Relaxed crystal structures

Y2Nb2O7 (Fd-3m), relaxed in r2SCAN:
{"group": "Fd-3m", "origin": 2, "cell": {"a": 10.31}, "sites": [["Y", "16d", 0.5, 0.5, 0.5], ["Nb", "16c", 0, 0, 0], ["O", "48f", 0.343, 0.125, 0.125], ["O", "8b", 0.375, 0.375, 0.375]]}

AlNb4O10 (P42/mnm), relaxed in r2SCAN:
{"group": "P4_2/mnm", "cell": {"a": 4.734, "c": 14.991}, "sites": [["Al", "2a", 0, 0, 0], ["Nb", "4e", 0, 0, 0.1984], ["Nb", "4e", 0, 0, 0.4116], ["O", "4f", 0.2748, 0.2748, 0], ["O", "8j", 0.301, 0.301, 0.2031], ["O", "8j", 0.3035, 0.3035, 0.4033]]}

Ru4Nb13O44 (I-4), relaxed in r2SCAN:
{"group": "I-4", "cell": {"a": 20.867, "c": 3.775}, "sites": [["Ru", "8g", 0.035, 0.1216, 0.0211], ["Nb", "8g", 0.1904, 0.2158, 0.0017], ["Nb", "8g", 0.2787, 0.0552, -0.0089], ["Nb", "8g", 0.3756, 0.8969, 0.0133], ["Nb", "2c", 0, 0.5, 0.25], ["O", "8g", 0.0791, 0.0437, -0.0001], ["O", "8g", 0.0362, 0.1242, 0.5029], ["O", "8g", 0.1142, 0.1696, 0.0065], ["O", "8g", 0.2028, 0.0084, -0.0084], ["O", "8g", 0.2397, 0.1355, -0.006], ["O", "8g", 0.1527, 0.299, -0.0069], ["O", "8g", 0.3347, 0.9729, 0.0008], ["O", "8g", 0.2854, 0.2714, -0.0018], ["O", "8g", 0.3731, 0.1074, -0.0102], ["O", "8g", 0.1979, 0.4371, -0.0076], ["O", "8g", 0.4639, 0.9352, 0.0134]]}

RhNb3O10 (Pm), relaxed in r2SCAN:
{"group": "Pm", "cell": {"a": 6.207, "b": 3.762, "c": 7.196, "beta": 88.26}, "sites": [["Rh", "1a", 0.275, 0, 0.116], ["Nb", "1a", 0.7362, 0, 0.8834], ["Nb", "1a", 0.2501, 0, 0.6204], ["Nb", "1a", 0.8003, 0, 0.365], ["O", "1b", 0.2684, 0.5, 0.1194], ["O", "1b", 0.7021, 0.5, 0.853], ["O", "1b", 0.2143, 0.5, 0.6707], ["O", "1b", 0.8297, 0.5, 0.338], ["O", "1a", -0.0433, 0, 0.0627], ["O", "1a", 0.5301, 0, 0.5158], ["O", "1a", 0.5834, 0, 0.1584], ["O", "1a", 0.4043, 0, 0.869], ["O", "1a", 0.9074, 0, 0.6457], ["O", "1a", 0.1406, 0, 0.367]]}

Nb2O5 (Pbam), no spin, relaxed in r2SCAN:
{"group": "Pbam", "cell": {"a": 6.22, "b": 7.349, "c": 3.774}, "sites": [["Nb", "4g", 0.2237, 0.3821, 0], ["O", "2a", 0, 0, 0], ["O", "4g", 0.1106, 0.6391, 0], ["O", "4h", 0.1978, 0.3401, 0.5]]}

Sm2Nb2O7 (Fd-3m), relaxed in r2SCAN:
{"group": "Fd-3m", "origin": 2, "cell": {"a": 10.457}, "sites": [["Sm", "16d", 0.5, 0.5, 0.5], ["Nb", "16c", 0, 0, 0], ["O", "48f", 0.339, 0.125, 0.125], ["O", "8b", 0.375, 0.375, 0.375]]}

Sm2Nb2O7 (R3m), relaxed in r2SCAN:
{"group": "R3m", "cell": {"a": 7.255, "c": 18.535}, "sites": [["Sm", "3a", 0, 0, 0], ["Sm", "9b", 0.1652, 0.8348, 0.8335], ["Nb", "3a", 0, 0, 0.507], ["Nb", "9b", 0.151, 0.849, 0.3409], ["O", "3a", 0, 0, 0.1246], ["O", "3a", 0, 0, 0.8779], ["O", "9b", 0.1391, 0.8609, 0.6977], ["O", "9b", 0.1433, 0.8567, 0.4519], ["O", "9b", 0.1889, 0.8111, 0.9636], ["O", "9b", 0.1999, 0.8001, 0.2277]]}

Nb4Tc2O15 (C2/c), no spin, relaxed in r2SCAN:
{"group": "C2/c", "cell": {"a": 12.785, "b": 14.582, "c": 5.444, "beta": 103.57}, "sites": [["Nb", "8f", 0.1402, 0.2483, 0.2639], ["Nb", "8f", 0.1409, 0.087, 0.7677], ["Tc", "8f", 0.1395, 0.419, 0.7743], ["O", "4e", 0, 0.2007, 0.25], ["O", "4e", 0, 0.5454, 0.25], ["O", "4e", 0, 0.8672, 0.25], ["O", "8f", 0.1086, 0.315, 0.9729], ["O", "8f", 0.1123, 0.3528, 0.483], ["O", "8f", 0.1139, 0.0186, 0.4815], ["O", "8f", 0.1975, 0.4761, 0.1132], ["O", "8f", 0.205, 0.1908, 0.6341], ["O", "8f", 0.208, 0.1416, 0.1367]]}

Rh2Nb4O15 (C2/c), relaxed in r2SCAN:
{"group": "C2/c", "cell": {"a": 12.543, "b": 14.678, "c": 5.483, "beta": 105.08}, "sites": [["Nb", "8f", 0.1432, 0.9159, 0.2522], ["Nb", "8f", 0.142, 0.2462, 0.2472], ["Rh", "8f", 0.1365, 0.5815, 0.2749], ["O", "4e", 0, 0.8697, 0.25], ["O", "4e", 0, 0.2014, 0.25], ["O", "4e", 0, 0.5227, 0.25], ["O", "8f", 0.1108, 0.9792, 0.9612], ["O", "8f", 0.102, 0.3146, 0.9644], ["O", "8f", 0.1059, 0.6421, 0.9779], ["O", "8f", 0.3021, 0.9724, 0.3799], ["O", "8f", 0.2949, 0.3076, 0.3757], ["O", "8f", 0.2943, 0.6425, 0.3743]]}
